Relaxed structures from a DFT study of an O vacancy near the interface of SiO2 on Si0.75Ge0.25(001) strained to Si

They can include metastable forms and reference structures, such as a clean host or a free molecule. Learned potentials proposed many of the starting structures, and made any amorphous part.

A periodic cell (Ge20H6O68Si113, charge +2), relaxed in r2SCAN:
207
Lattice="10.8886 0 0 0 10.8886 0 0.5327 0.1803 30.2467" pbc="T T T"
O 2.819 8.203 0.153
O 8.34 2.708 0.25
Si 4.417 4.114 0.6
Si 1.66 7.104 0.562
Si 3.946 9.325 0.6
Si 1.287 1.273 0.674
Si 7.259 1.562 0.733
Si 7.456 7.371 0.732
Si 9.146 9.104 0.712
Si 9.46 3.783 0.808
Si 2.826 5.417 1.833
Si 5.591 8.204 1.928
Si 2.834 0.045 1.957
Si 5.688 2.77 2.042
Si 8.327 5.526 1.958
Si 0.098 8.209 1.955
Si 8.305 10.848 2.086
Si 0.07 2.612 2.16
Si 4.209 6.782 3.233
Si 4.222 1.407 3.305
Si 1.512 4.078 3.297
Si 1.478 9.558 3.318
Si 7.003 4.152 3.374
Si 9.707 6.811 3.359
Si 6.861 9.553 3.388
Si 9.624 1.29 3.489
Si 2.882 2.765 4.711
Ge 5.541 5.46 4.739
Si 2.877 8.175 4.657
Si 8.304 8.192 4.714
Ge 5.517 0.03 4.782
Si 8.316 2.762 4.781
Ge 0.151 5.417 4.754
Ge 0.131 10.826 4.835
Ge 1.521 1.401 6.138
Si 4.198 4.091 6.142
Ge 1.541 6.835 6.122
Ge 6.948 6.846 6.138
Si 4.165 9.509 6.127
Ge 6.936 1.411 6.166
Si 9.673 4.069 6.166
Si 9.618 9.488 6.181
Si 8.312 5.437 7.529
Si 5.547 8.203 7.54
Si 11.015 8.16 7.541
Si 2.853 10.879 7.539
Si 11.019 2.733 7.57
Si 5.554 2.769 7.557
Si 2.876 5.453 7.559
Si 8.298 10.894 7.562
Si 4.188 1.394 8.866
Si 9.642 1.381 8.923
Si 1.518 4.074 8.901
Si 6.955 4.094 8.897
Si 4.21 6.843 8.917
Si 9.655 6.802 8.88
Si 1.487 9.523 8.887
Si 6.919 9.542 8.902
Si 8.301 8.167 10.244
Si 2.886 2.74 10.299
Si 8.299 2.76 10.318
Ge 11.004 5.417 10.295
Ge 5.585 5.451 10.314
Si 2.854 8.214 10.305
Ge 5.525 10.926 10.291
Ge 11.005 10.867 10.315
Ge 1.54 1.366 11.701
Ge 6.885 1.436 11.717
Si 4.227 4.077 11.701
Si 9.647 4.083 11.725
Ge 1.514 6.803 11.687
Ge 6.989 6.836 11.72
Si 9.604 9.482 11.657
Si 4.162 9.594 11.705
Si 10.944 8.118 13.043
Si 5.563 8.253 13.014
Si 8.225 10.836 13.001
Si 11.036 2.722 13.065
Si 2.913 5.437 13.087
Si 5.538 2.802 13.201
Si 8.336 5.443 13.165
Si 2.861 10.92 13.204
Si 9.601 1.304 14.261
Si 1.55 4.054 14.409
Si 4.267 6.902 14.368
Si 1.426 9.421 14.371
Si 6.883 9.544 14.439
Si 9.669 6.821 14.548
Si 4.184 1.469 14.616
Si 6.957 4.147 14.566
Si 10.894 10.775 15.613
Si 8.383 2.653 15.74
Si 2.81 8.111 15.756
Si 8.28 8.257 15.832
Ge 11.136 5.41 15.856
Ge 5.725 5.778 15.896
Ge 5.584 10.926 15.924
Si 3.018 3.058 16.011
O 1.074 0.937 16.279
Si 10.081 3.631 17.017
Si 3.958 9.616 17.102
Si 9.436 9.783 17.144
Si 7.286 1.175 17.19
Si 4.027 4.814 17.16
Si 1.982 6.413 17.186
Si 0.811 2.01 17.471
O 2.317 2.638 17.487
Ge 6.95 7.21 17.51
O 8.368 10.924 17.719
H 3.01 10.539 17.786
O 6.647 2.111 18.364
H 9.635 3.993 18.374
O 4.868 4.166 18.424
O 10.125 8.912 18.353
O 1.211 7.056 18.494
Si 5.344 8.586 18.626
O 11.194 1.179 18.757
Si 6.2 3.503 19.085
O 7.474 4.523 19.093
O 9.613 6.401 19.146
Si 10.717 7.609 19.15
Si 8.027 6.041 19.371
O 5.949 9.867 19.464
O 4.734 7.538 19.736
Si 10.916 1.217 20.355
O 5.793 3.152 20.588
O 11.084 8.11 20.639
O 9.326 1.15 20.708
O 0.655 2.599 20.872
O 4.66 0.799 21.011
O 7.786 6.333 20.957
Si 5.642 10.413 20.972
O 0.708 10.759 20.959
O 3.231 2.953 21.255
Si 4.557 7.663 21.357
Si 4.7 2.353 21.468
O 1.58 4.962 21.625
Si 10.947 9.412 21.595
O 7.043 10.878 21.599
O 3.037 7.251 21.707
Si 8.607 0.22 21.841
Si 1.753 3.34 21.793
O 4.923 9.192 21.767
O 9.36 9.674 21.827
O 5.535 6.661 22.148
Si 7.032 6.111 22.387
Si 2.333 6.06 22.547
O 7.011 4.552 22.84
O 5.223 2.534 22.989
O 0.792 9.141 22.998
O 8.784 0.923 23.277
O 1.467 2.822 23.292
O 3.489 5.234 23.326
O 7.699 6.973 23.585
O 1.36 6.679 23.671
Si 6.231 3.503 23.812
H 1.942 3.209 24.034
Si 0.669 8.047 24.177
O 10.023 7.725 24.474
O 7.242 2.56 24.646
Si 8.112 1.198 24.712
O 5.371 4.368 24.882
Si 3.943 5.113 24.862
Si 8.581 7.214 24.919
O 7.193 10.804 25.137
O 2.775 4.197 25.531
O 4.056 6.569 25.545
O 1.35 8.612 25.513
O 8.711 5.806 25.731
O 9.329 1.426 25.756
O 7.962 8.361 25.894
O 5.442 8.834 25.932
Si 6.89 9.553 26.127
H 2.826 10.601 26.063
O 0.764 2.698 26.374
Si 4.546 7.665 26.629
Si 2.149 9.438 26.643
Si 2.044 3.572 26.823
Si 10.164 2.242 26.858
O 9.364 3.613 27.217
Si 8.968 5.189 27.201
O 3.254 8.405 27.275
O 3.113 2.62 27.576
O 5.287 4.165 27.645
O 6.934 10.179 27.637
O 1.641 4.793 27.8
O 5.406 6.849 27.753
O 1.111 9.963 27.782
O 10.18 6.039 27.906
O 5.385 1.461 27.957
O 10.369 1.211 28.108
O 7.611 5.364 28.061
Si 4.571 2.828 28.228
Si 6.026 5.46 28.305
Si 6.165 0.24 28.687
Si 0.584 5.546 28.749
Si 11.031 10.777 28.778
O 9.914 9.757 29.392
O 1.38 6.753 29.488
H 7.702 7.313 29.548
O 5.11 10.215 29.523
O 7.23 0.935 29.689
O 4.424 3.117 29.828
O 10.93 4.484 29.84
H 2.343 2.395 29.931
O 5.769 5.379 29.923
O 0.949 0.33 30.116

A periodic cell (Ge20H6O68Si113), relaxed in r2SCAN:
207
Lattice="10.8886 0 0 0 10.8886 0 0.5327 0.1803 30.2467" pbc="T T T"
O 8.329 2.737 0.249
O 2.816 8.226 0.159
Si 4.414 4.128 0.633
Si 1.661 7.126 0.598
Si 3.931 9.35 0.646
Si 1.289 1.311 0.708
Si 7.256 1.587 0.763
Si 9.442 3.808 0.839
Si 7.458 7.412 0.766
Si 9.154 9.132 0.76
Si 2.825 5.441 1.842
Si 2.829 0.076 1.982
Si 8.329 5.558 1.971
Si 0.108 8.234 1.974
Si 5.588 8.24 1.95
Si 5.695 2.795 2.056
Si 8.305 10.883 2.102
Si 0.052 2.639 2.178
Si 4.226 1.442 3.332
Si 1.511 4.107 3.32
Si 4.212 6.808 3.261
Si 7.009 4.184 3.397
Si 9.707 6.843 3.38
Si 1.478 9.59 3.353
Si 6.862 9.59 3.416
Si 9.623 1.315 3.528
Si 2.897 2.81 4.715
Ge 5.551 5.486 4.743
Si 2.885 8.212 4.659
Si 8.313 8.231 4.717
Ge 5.525 0.067 4.797
Si 8.324 2.8 4.785
Ge 0.153 5.457 4.761
Ge 0.143 10.867 4.851
Ge 1.543 6.885 6.137
Ge 6.958 6.882 6.146
Si 4.17 9.545 6.145
Ge 1.549 1.444 6.154
Ge 6.947 1.458 6.186
Si 4.212 4.132 6.168
Si 9.676 4.108 6.18
Si 9.629 9.524 6.199
Si 0.162 2.79 7.548
Si 2.891 5.514 7.545
Si 8.319 5.481 7.526
Si 5.565 8.243 7.528
Si 2.87 10.922 7.544
Si 8.323 0.054 7.553
Si 5.566 2.805 7.565
Si 0.137 8.213 7.552
Si 4.211 1.423 8.895
Si 9.691 1.435 8.904
Si 1.55 4.128 8.894
Si 6.966 4.14 8.911
Si 9.669 6.841 8.887
Si 4.205 6.916 8.922
Si 1.5 9.584 8.917
Si 6.945 9.582 8.887
Si 8.318 8.22 10.223
Ge 11.036 0.064 10.328
Si 2.892 2.78 10.284
Si 8.366 2.809 10.27
Ge 5.549 5.493 10.277
Ge 11.057 5.481 10.267
Si 2.881 8.305 10.329
Ge 5.57 10.948 10.28
Si 9.628 9.549 11.638
Ge 6.989 1.447 11.658
Si 4.215 4.111 11.697
Si 9.737 4.116 11.682
Ge 1.534 6.879 11.702
Ge 6.943 6.897 11.656
Ge 1.576 1.445 11.769
Si 4.201 9.688 11.765
Si 8.368 5.505 12.959
Si 5.555 8.277 13.037
Si 10.996 8.264 13.031
Si 8.273 10.865 13.017
Si 5.65 2.832 13.053
Si 11.061 2.79 13.133
Si 2.882 5.46 13.089
Si 2.973 0.203 13.289
Si 9.66 1.307 14.317
Si 9.512 6.977 14.336
Si 7.075 4.172 14.35
Si 4.256 6.872 14.369
Si 1.53 9.544 14.403
Si 6.871 9.596 14.449
Si 1.485 4.213 14.526
Si 4.448 1.69 14.709
Si 8.261 2.607 15.674
Ge 5.701 5.556 15.724
Ge 10.798 5.586 15.67
Si 11.041 10.877 15.7
Si 2.795 8.08 15.752
Si 8.196 8.224 15.79
Ge 5.603 10.934 15.995
Si 4.545 3.582 16.389
O 1.105 1.102 16.49
Si 2.426 4.218 16.783
Si 9.866 3.744 16.854
Si 1.618 6.448 17.029
Si 3.945 9.579 17.12
Si 9.525 9.671 17.053
Si 7.39 1.055 17.28
Ge 6.852 7.039 17.437
Si 0.57 2.221 17.551
O 8.485 10.793 17.649
O 5.38 3.276 17.767
H 2.992 10.483 17.826
O 1.825 3.187 17.945
H 9.461 4.17 18.198
O 10.12 8.827 18.326
O 1.123 6.964 18.512
Si 5.324 8.486 18.607
O 7.163 1.793 18.73
O 10.881 1.36 18.792
Si 6.4 3.196 19.012
O 7.457 4.419 19.16
O 9.525 6.357 19.198
Si 10.646 7.538 19.163
Si 7.94 5.971 19.354
O 5.995 9.725 19.485
O 4.688 7.458 19.732
Si 10.723 1.234 20.387
O 5.543 3.183 20.365
O 11.024 8.058 20.645
O 9.157 1.129 20.81
O 4.636 0.763 20.862
O 7.649 6.337 20.923
Si 5.581 10.345 20.936
O 0.552 10.738 20.864
O 0.485 2.555 21.018
Si 4.597 2.312 21.339
O 3.088 2.839 21.25
Si 4.462 7.629 21.336
Si 10.856 9.386 21.55
O 1.488 4.905 21.665
O 2.945 7.194 21.668
O 4.757 9.181 21.717
O 6.922 10.785 21.705
Si 1.65 3.284 21.85
O 9.262 9.594 21.797
Si 8.494 11.016 21.901
O 5.449 6.692 22.2
Si 6.945 6.113 22.37
Si 2.243 6.033 22.546
O 5.198 2.5 22.834
O 6.922 4.539 22.775
O 0.728 9.169 22.953
O 3.406 5.226 23.331
O 8.748 0.766 23.354
O 1.438 2.802 23.374
O 7.651 6.933 23.579
Si 6.159 3.458 23.72
O 1.279 6.699 23.653
H 1.913 3.231 24.094
Si 0.603 8.083 24.143
O 9.951 7.782 24.439
O 7.185 2.524 24.543
Si 8.054 1.175 24.743
O 5.288 4.277 24.815
Si 3.896 5.087 24.854
Si 8.532 7.221 24.908
O 7.107 10.823 25.213
O 2.723 4.203 25.549
O 4.074 6.538 25.531
O 1.294 8.654 25.469
O 8.721 5.829 25.731
O 9.26 1.476 25.776
O 7.891 8.357 25.881
O 5.378 8.84 25.975
H 2.825 10.576 26.074
Si 6.83 9.549 26.18
O 0.734 2.707 26.413
Si 4.496 7.643 26.641
Si 2.1 9.432 26.635
Si 10.123 2.262 26.886
Si 2.018 3.579 26.862
O 9.337 3.644 27.232
Si 8.962 5.226 27.216
O 3.167 8.348 27.245
O 3.112 2.636 27.585
O 5.293 4.17 27.638
O 6.904 10.155 27.689
O 1.627 4.81 27.824
O 5.353 6.846 27.771
O 1.062 9.979 27.754
O 10.181 6.065 27.912
O 5.382 1.466 27.959
O 7.591 5.42 28.044
O 10.32 1.213 28.112
Si 4.574 2.838 28.244
Si 6.009 5.47 28.324
Si 6.15 0.254 28.73
Si 0.574 5.57 28.784
Si 11.02 10.798 28.795
O 9.922 9.78 29.428
O 1.374 6.773 29.511
H 7.708 7.36 29.578
O 5.079 10.248 29.553
O 7.223 0.961 29.704
O 4.438 3.135 29.833
O 10.906 4.498 29.847
O 5.77 5.384 29.932
H 2.353 2.459 29.992
O 0.991 0.382 30.076

A periodic cell (Ge20H6O68Si113), relaxed in r2SCAN:
207
Lattice="10.8886 0 0 0 10.8886 0 0.5327 0.1803 30.2467" pbc="T T T"
O 2.814 8.209 0.149
O 8.325 2.721 0.245
Si 4.41 4.122 0.633
Si 1.657 7.111 0.591
Si 3.936 9.33 0.626
Si 1.287 1.293 0.709
Si 9.148 9.116 0.747
Si 7.25 1.574 0.761
Si 9.441 3.791 0.831
Si 7.456 7.391 0.759
Si 2.814 5.424 1.839
Si 5.581 8.215 1.94
Si 2.828 0.052 1.971
Si 8.322 5.536 1.968
Si 0.099 8.213 1.967
Si 5.685 2.78 2.055
Si 8.292 10.861 2.094
Si 0.044 2.618 2.174
Si 4.214 1.417 3.327
Si 1.5 4.083 3.313
Si 4.202 6.787 3.255
Si 1.47 9.567 3.345
Si 6.999 4.164 3.399
Si 9.7 6.819 3.377
Si 6.851 9.564 3.406
Si 9.61 1.292 3.519
Si 2.873 2.776 4.71
Ge 5.529 5.461 4.744
Si 2.869 8.183 4.654
Si 8.295 8.202 4.711
Ge 5.508 0.035 4.79
Si 8.309 2.769 4.782
Ge 0.14 5.422 4.76
Ge 0.121 10.835 4.842
Ge 1.534 6.847 6.132
Ge 6.94 6.856 6.145
Si 4.152 9.514 6.141
Ge 1.515 1.412 6.151
Ge 6.927 1.424 6.179
Si 4.184 4.096 6.16
Si 9.66 4.074 6.181
Si 9.605 9.493 6.194
Si 8.298 5.446 7.52
Si 5.54 8.21 7.531
Si 11 8.167 7.531
Si 2.84 10.888 7.53
Si 11.011 2.741 7.562
Si 5.541 2.773 7.55
Si 2.864 5.462 7.552
Si 8.287 10.902 7.553
Si 4.177 1.397 8.871
Si 9.633 1.388 8.925
Si 1.504 4.083 8.906
Si 6.942 4.101 8.9
Si 9.645 6.807 8.882
Si 4.201 6.851 8.919
Si 1.472 9.53 8.887
Si 6.908 9.551 8.903
Si 8.291 8.176 10.225
Si 2.874 2.748 10.279
Si 8.289 2.768 10.297
Ge 10.988 5.421 10.281
Ge 5.57 5.455 10.297
Si 2.844 8.225 10.284
Ge 5.513 10.931 10.275
Ge 10.991 10.872 10.299
Ge 1.527 1.375 11.693
Ge 6.879 1.439 11.707
Si 4.211 4.083 11.696
Si 9.634 4.087 11.72
Ge 1.502 6.813 11.676
Ge 6.977 6.844 11.708
Si 9.59 9.489 11.651
Si 4.151 9.6 11.699
Si 11.022 2.729 13.04
Si 10.932 8.125 13.019
Si 5.551 8.26 12.987
Si 8.214 10.844 12.983
Si 2.899 5.447 13.064
Si 8.32 5.45 13.14
Si 5.526 2.805 13.174
Si 2.848 10.927 13.181
Si 9.595 1.307 14.25
Si 1.535 4.064 14.392
Si 4.259 6.912 14.35
Si 1.409 9.429 14.357
Si 6.867 9.551 14.421
Si 6.944 4.149 14.545
Si 9.653 6.83 14.528
Si 4.174 1.475 14.602
Si 10.882 10.78 15.596
Si 8.366 2.659 15.713
Si 2.796 8.12 15.73
Ge 11.117 5.422 15.826
Si 8.265 8.262 15.806
Ge 5.71 5.774 15.868
Ge 5.57 10.931 15.905
Si 3.001 3.061 15.978
O 1.066 0.918 16.298
Si 10.067 3.638 16.988
Si 4.012 4.814 17.127
Si 3.944 9.618 17.088
Si 9.416 9.787 17.114
Si 7.273 1.181 17.165
Si 1.964 6.421 17.151
Si 0.798 2.026 17.45
O 2.304 2.651 17.469
Ge 6.932 7.214 17.485
O 8.356 10.931 17.707
H 3.004 10.536 17.791
H 9.622 3.996 18.348
O 10.101 8.921 18.34
O 6.64 2.112 18.357
O 4.849 4.166 18.406
O 1.196 7.061 18.475
Si 5.333 8.585 18.603
O 11.19 1.223 18.766
Si 6.182 3.507 19.059
O 7.455 4.528 19.095
O 9.598 6.407 19.144
Si 10.701 7.614 19.121
Si 8.005 6.053 19.348
O 5.942 9.861 19.462
O 4.729 7.542 19.734
Si 10.9 1.231 20.352
O 5.77 3.161 20.57
O 11.073 8.115 20.616
O 9.308 1.157 20.709
O 0.629 2.6 20.918
O 7.771 6.34 20.946
O 0.688 10.766 20.95
O 4.649 0.802 21.001
Si 5.63 10.413 20.958
O 3.213 2.946 21.264
Si 4.551 7.669 21.348
Si 4.691 2.357 21.453
O 1.572 4.964 21.639
Si 10.93 9.412 21.572
O 7.026 10.881 21.6
O 3.033 7.252 21.708
Si 8.592 0.219 21.834
Si 1.742 3.342 21.813
O 4.906 9.2 21.765
O 9.343 9.673 21.811
O 5.529 6.677 22.156
Si 7.027 6.121 22.377
Si 2.328 6.066 22.553
O 6.999 4.561 22.835
O 5.22 2.537 22.974
O 0.773 9.144 22.978
O 8.774 0.911 23.277
O 1.473 2.838 23.321
O 3.481 5.241 23.337
O 7.703 6.974 23.581
O 1.351 6.691 23.67
Si 6.222 3.507 23.802
H 1.943 3.242 24.059
Si 0.66 8.063 24.17
O 10.016 7.741 24.478
O 7.238 2.563 24.629
Si 8.11 1.202 24.713
O 5.36 4.361 24.877
Si 3.938 5.118 24.873
Si 8.575 7.223 24.923
O 7.188 10.814 25.148
O 2.765 4.211 25.544
O 4.064 6.577 25.543
O 1.353 8.641 25.492
O 9.332 1.444 25.743
O 8.711 5.819 25.735
O 7.95 8.372 25.89
O 5.433 8.845 25.947
Si 6.881 9.566 26.147
H 2.831 10.608 26.083
O 0.762 2.711 26.387
Si 4.541 7.67 26.642
Si 2.138 9.448 26.651
Si 2.04 3.584 26.847
Si 10.159 2.25 26.866
O 9.351 3.621 27.207
Si 8.966 5.201 27.212
O 3.236 8.4 27.269
O 3.116 2.632 27.581
O 5.287 4.171 27.647
O 6.928 10.192 27.649
O 1.635 4.806 27.814
O 5.397 6.851 27.758
O 1.085 9.968 27.768
O 10.183 6.044 27.905
O 5.377 1.463 27.962
O 10.353 1.208 28.099
O 7.603 5.378 28.056
Si 4.573 2.835 28.248
Si 6.019 5.464 28.327
Si 6.156 0.248 28.715
Si 0.577 5.554 28.777
Si 11.027 10.786 28.794
O 9.919 9.772 29.415
O 1.371 6.761 29.504
O 5.099 10.216 29.531
H 7.708 7.337 29.57
O 7.221 0.952 29.7
O 4.431 3.129 29.837
O 10.908 4.481 29.841
O 5.764 5.382 29.933
H 2.348 2.435 29.985
O 0.98 0.362 30.09

A periodic cell (Ge20H6O68Si113, charge +1, net moment 1 μB), relaxed in r2SCAN:
207
Lattice="10.8886 0 0 0 10.8886 0 0.5327 0.1803 30.2467" pbc="T T T"
O 2.829 8.197 0.148
O 8.345 2.705 0.244
Si 4.426 4.109 0.612
Si 1.671 7.098 0.573
Si 3.954 9.318 0.61
Si 1.299 1.274 0.689
Si 7.267 1.56 0.743
Si 7.469 7.372 0.742
Si 9.159 9.102 0.726
Si 9.463 3.778 0.817
Si 2.833 5.412 1.833
Si 5.599 8.201 1.93
Si 2.844 0.039 1.961
Si 5.699 2.767 2.045
Si 8.337 5.522 1.959
Si 0.111 8.203 1.957
Si 8.311 10.846 2.087
Si 0.07 2.606 2.164
Si 4.218 6.777 3.241
Si 4.231 1.404 3.312
Si 1.519 4.072 3.302
Si 1.486 9.554 3.327
Si 7.014 4.15 3.383
Si 9.716 6.807 3.364
Si 6.868 9.55 3.394
Si 9.629 1.283 3.501
Si 2.89 2.762 4.708
Ge 5.548 5.452 4.739
Si 2.886 8.171 4.653
Si 8.312 8.188 4.709
Si 8.325 2.758 4.779
Ge 0.159 5.411 4.754
Ge 0.139 10.822 4.835
Ge 5.525 10.913 4.783
Ge 1.531 1.398 6.141
Si 4.204 4.085 6.147
Ge 1.551 6.832 6.124
Ge 6.957 6.843 6.138
Si 4.171 9.504 6.13
Ge 6.944 1.409 6.17
Si 9.68 4.063 6.17
Si 9.624 9.482 6.184
Si 8.319 5.433 7.523
Si 0.132 8.156 7.534
Si 5.557 8.199 7.533
Si 2.86 10.876 7.532
Si 0.14 2.729 7.563
Si 5.561 2.763 7.551
Si 2.884 5.449 7.553
Si 8.306 10.89 7.556
Si 4.196 1.388 8.866
Si 9.651 1.377 8.921
Si 1.524 4.07 8.901
Si 6.962 4.089 8.896
Si 4.219 6.839 8.916
Si 9.664 6.796 8.878
Si 1.493 9.518 8.885
Si 6.927 9.538 8.9
Si 8.309 8.163 10.232
Si 2.893 2.736 10.287
Si 8.307 2.756 10.306
Ge 5.591 5.445 10.304
Ge 11.01 5.411 10.286
Si 2.862 8.212 10.293
Ge 5.533 10.921 10.281
Ge 11.011 10.862 10.305
Ge 1.547 1.363 11.695
Ge 6.896 1.429 11.711
Si 4.232 4.072 11.697
Si 9.654 4.077 11.721
Ge 1.522 6.8 11.68
Ge 6.997 6.832 11.713
Si 9.611 9.477 11.652
Si 4.17 9.59 11.7
Si 11.042 2.718 13.049
Si 10.951 8.113 13.028
Si 5.571 8.25 12.997
Si 8.233 10.832 12.99
Si 2.92 5.435 13.073
Si 5.546 2.795 13.184
Si 8.341 5.438 13.151
Si 2.868 10.915 13.19
Si 9.612 1.297 14.253
Si 1.556 4.052 14.398
Si 4.277 6.9 14.356
Si 1.431 9.416 14.361
Si 6.889 9.54 14.428
Si 9.675 6.818 14.536
Si 4.194 1.464 14.607
Si 6.964 4.139 14.554
Si 10.903 10.769 15.601
Si 8.388 2.648 15.723
Si 2.817 8.107 15.739
Ge 11.14 5.408 15.838
Si 8.286 8.251 15.816
Ge 5.731 5.768 15.878
Ge 5.591 10.921 15.912
Si 3.023 3.051 15.99
O 1.086 0.919 16.284
Si 10.088 3.625 16.999
Si 4.034 4.806 17.139
Si 3.964 9.609 17.092
Si 9.44 9.777 17.125
Si 7.294 1.17 17.175
Si 1.987 6.409 17.165
Si 0.819 2.009 17.456
O 2.324 2.637 17.474
Ge 6.955 7.204 17.495
O 8.377 10.919 17.71
H 3.02 10.53 17.785
O 10.128 8.908 18.343
O 6.659 2.103 18.359
H 9.643 3.986 18.357
O 4.874 4.157 18.41
O 1.218 7.049 18.482
Si 5.351 8.578 18.61
O 11.207 1.192 18.758
Si 6.206 3.497 19.069
O 7.479 4.517 19.092
O 9.62 6.396 19.143
Si 10.724 7.603 19.133
Si 8.03 6.039 19.357
O 5.959 9.855 19.46
O 4.743 7.532 19.73
Si 10.921 1.215 20.349
O 5.794 3.149 20.575
O 11.094 8.106 20.624
O 9.331 1.143 20.704
O 0.653 2.592 20.891
O 7.792 6.33 20.949
O 4.67 0.791 21.003
Si 5.65 10.403 20.962
O 0.713 10.755 20.952
O 3.233 2.938 21.254
Si 4.566 7.657 21.348
Si 4.708 2.346 21.456
O 1.59 4.955 21.625
Si 10.955 9.404 21.581
O 7.049 10.867 21.598
O 3.047 7.245 21.705
Si 8.613 0.21 21.835
Si 1.76 3.333 21.797
O 4.928 9.186 21.763
O 9.368 9.665 21.819
O 5.543 6.657 22.146
Si 7.041 6.107 22.378
Si 2.343 6.054 22.545
O 7.018 4.546 22.832
O 5.232 2.528 22.978
O 0.8 9.134 22.985
O 8.792 0.91 23.273
O 1.483 2.825 23.302
O 3.496 5.228 23.327
O 7.706 6.964 23.582
O 1.366 6.674 23.666
Si 6.239 3.497 23.802
H 1.956 3.22 24.041
Si 0.675 8.045 24.168
O 10.028 7.726 24.463
O 7.251 2.553 24.634
Si 8.123 1.192 24.709
O 5.38 4.359 24.874
Si 3.953 5.107 24.863
Si 8.589 7.211 24.915
O 7.203 10.8 25.138
O 2.785 4.194 25.535
O 4.071 6.566 25.538
O 1.357 8.612 25.502
O 9.341 1.427 25.747
O 8.727 5.805 25.729
O 7.969 8.358 25.889
O 5.451 8.83 25.935
Si 6.899 9.551 26.133
H 2.834 10.594 26.063
O 0.776 2.696 26.376
Si 4.556 7.659 26.63
Si 2.153 9.432 26.642
Si 2.055 3.57 26.831
Si 10.174 2.237 26.858
O 9.371 3.609 27.209
Si 8.98 5.187 27.202
O 3.258 8.395 27.267
O 3.126 2.618 27.577
O 5.298 4.158 27.642
O 6.943 10.177 27.639
O 1.648 4.791 27.802
O 5.412 6.84 27.75
O 1.111 9.957 27.772
O 10.193 6.034 27.904
O 5.392 1.453 27.956
O 10.374 1.201 28.1
O 7.618 5.362 28.052
Si 4.583 2.822 28.235
Si 6.034 5.452 28.311
Si 6.173 0.235 28.697
Si 0.593 5.542 28.76
Si 11.042 10.773 28.782
O 9.928 9.756 29.4
O 1.389 6.747 29.493
O 5.117 10.206 29.524
H 7.718 7.316 29.555
O 7.238 0.935 29.691
O 4.44 3.114 29.829
O 10.933 4.473 29.838
O 5.779 5.372 29.923
H 2.358 2.406 29.956
O 0.976 0.337 30.1
